Relaxed structures: Im-3m Ta(110) on Fm-3m CdF2(111)

8 cells of Ta(110) on 5 of CdF2(111), with [001] along [1-21]; the film is strained by +2.1% and +0.0% in the plane and −0.9% along its normal. The learned potential PET-MAD placed the film on the substrate, for up to three pairs of terminations. DFT then relaxed up to 6 Å on each side of the interface, with the rest of the substrate held and the rest of the film rigid, and the same atoms of each slab alone.

The interface (Cd30F60Ta40), relaxed in r2SCAN+rVV10:
130
Lattice="0 6.5872 0 -9.5078 -3.2936 0 0 0 43.2" pbc="T T F"
F -9.506 -3.29 7.39
F -7.605 0.004 7.39
F -3.802 0.004 7.39
F -5.703 3.297 7.39
F -1.9 3.297 7.39
Cd -7.603 -2.194 8.168
Cd -9.504 1.1 8.168
Cd -5.701 1.1 8.168
Cd -1.898 1.1 8.168
Cd -3.8 4.394 8.168
F -9.506 -1.096 8.964
F -5.703 -1.096 8.964
F -7.604 2.197 8.964
F -3.801 2.197 8.964
F -1.899 5.491 8.964
F -7.605 -2.195 10.508
F -9.507 1.099 10.508
F -5.704 1.099 10.508
F -1.9 1.099 10.508
F -3.802 4.393 10.508
Cd -5.704 -1.098 11.27
Cd -7.606 2.196 11.27
Cd -3.803 2.196 11.27
Cd 0.001 2.196 11.27
Cd -1.901 5.489 11.27
F -7.607 0 12.053
F -3.803 0 12.053
F 0 0 12.053
F -5.705 3.293 12.053
F -1.902 3.293 12.053
F -5.705 -1.098 13.592
F -7.606 2.196 13.592
F -3.803 2.196 13.592
F 0 2.196 13.592
F -1.902 5.489 13.592
Cd -7.606 0 14.368
Cd -3.803 0 14.368
Cd 0 0 14.368
Cd -5.705 3.294 14.368
Cd -1.902 3.294 14.368
F -7.606 -2.196 15.145
F -5.705 1.098 15.145
F -1.902 1.098 15.145
F -3.803 4.391 15.145
F 0 4.391 15.145
F -7.606 0 16.697
F -3.803 0 16.697
F 0 0 16.697
F -5.705 3.294 16.697
F -1.902 3.294 16.697
Cd -7.606 -2.196 17.474
Cd -5.705 1.098 17.474
Cd -1.902 1.098 17.474
Cd -3.803 4.391 17.474
Cd 0 4.391 17.474
F -5.705 -1.098 18.25
F -7.606 2.196 18.25
F -3.803 2.196 18.25
F 0 2.196 18.25
F -1.902 5.489 18.25
F -7.608 -2.004 19.842
F -1.919 1.108 19.754
F -3.87 4.313 19.822
F -9.318 0.981 19.881
F -5.779 1.103 19.958
Cd -7.571 2.33 20.507
Cd -1.874 5.367 20.502
Cd -5.671 -1.105 20.573
Cd -3.787 2.204 20.605
Cd -0.101 2.166 20.597
F -0.043 6.525 21.105
F -3.683 -0.027 21.155
F -1.904 3.286 21.34
F -5.943 3.459 21.591
F -8.456 -1.327 22.612
F -7.857 1.699 22.723
F -5.643 -0.504 22.758
F -4.072 2.359 22.933
F -1.651 1.291 23.045
F -1.866 5.264 22.969
Cd -9.434 3.253 23.305
Cd -3.577 0.144 23.351
Cd -6.226 3.263 23.864
Cd -2.178 3.231 24.082
Cd -7.323 -0.116 24.187
F -4.296 -1.344 25.1
F -9.246 1.869 25.188
F -9.327 -2.004 25.285
F -4.395 1.286 25.279
F -2.147 -0.08 25.372
Ta -7.607 -1.814 26.689
Ta -5.353 -0.175 26.677
Ta -7.647 1.471 26.724
Ta -5.359 3.101 26.666
Ta -0.582 3.13 26.665
Ta -2.897 4.755 26.701
Ta -0.506 -0.157 26.793
Ta -2.875 1.538 26.771
Ta -5.276 -1.812 28.925
Ta -5.278 1.486 28.942
Ta -7.62 -0.163 28.959
Ta -2.893 -0.163 28.969
Ta -0.509 1.51 28.975
Ta -7.644 3.133 28.976
Ta -2.896 3.149 28.995
Ta -0.505 4.765 28.971
Ta -7.656 -1.806 31.251
Ta -5.279 -0.159 31.251
Ta -0.525 -0.159 31.251
Ta -7.656 1.488 31.251
Ta -2.902 1.488 31.251
Ta -5.279 3.135 31.251
Ta -0.525 3.135 31.251
Ta -2.902 4.781 31.251
Ta -5.278 -1.807 33.597
Ta -7.655 -0.16 33.597
Ta -2.901 -0.16 33.597
Ta -5.278 1.487 33.597
Ta -0.524 1.487 33.597
Ta -7.655 3.134 33.597
Ta -2.901 3.134 33.597
Ta -0.524 4.78 33.597
Ta -7.649 -1.809 35.781
Ta -5.272 -0.162 35.781
Ta -0.518 -0.162 35.781
Ta -7.649 1.485 35.781
Ta -2.895 1.485 35.781
Ta -5.272 3.132 35.781
Ta -0.518 3.132 35.781
Ta -2.895 4.778 35.781

The strained slab of Im-3m Ta(110) alone (Ta40), relaxed in r2SCAN+rVV10:
40
Lattice="0 6.5872 0 -9.5078 -3.2936 0 0 0 22.4" pbc="T T F"
Ta -7.597 -1.827 6.705
Ta -5.22 -0.181 6.704
Ta -7.597 1.466 6.704
Ta -2.843 1.467 6.704
Ta -5.22 3.113 6.704
Ta -0.465 3.114 6.704
Ta -2.843 4.76 6.704
Ta -0.466 6.406 6.704
Ta -7.597 -0.18 8.903
Ta -2.843 -0.18 8.903
Ta -5.22 1.466 8.903
Ta -0.466 1.466 8.902
Ta -7.597 3.113 8.903
Ta -2.843 3.113 8.903
Ta -5.22 4.76 8.903
Ta -0.466 4.76 8.903
Ta -7.598 -1.827 11.202
Ta -5.221 -0.18 11.202
Ta -7.598 1.467 11.202
Ta -2.844 1.467 11.202
Ta -5.221 3.113 11.202
Ta -0.467 3.113 11.202
Ta -2.844 4.76 11.202
Ta -0.467 6.407 11.202
Ta -7.596 -0.181 13.547
Ta -2.843 -0.181 13.547
Ta -5.22 1.466 13.547
Ta -0.466 1.466 13.547
Ta -7.596 3.112 13.547
Ta -2.843 3.112 13.547
Ta -5.22 4.759 13.547
Ta -0.466 4.759 13.547
Ta -7.59 -1.83 15.732
Ta -5.213 -0.183 15.732
Ta -7.59 1.464 15.732
Ta -2.836 1.464 15.732
Ta -5.213 3.11 15.732
Ta -0.459 3.11 15.732
Ta -2.836 4.757 15.732
Ta -0.459 6.404 15.732
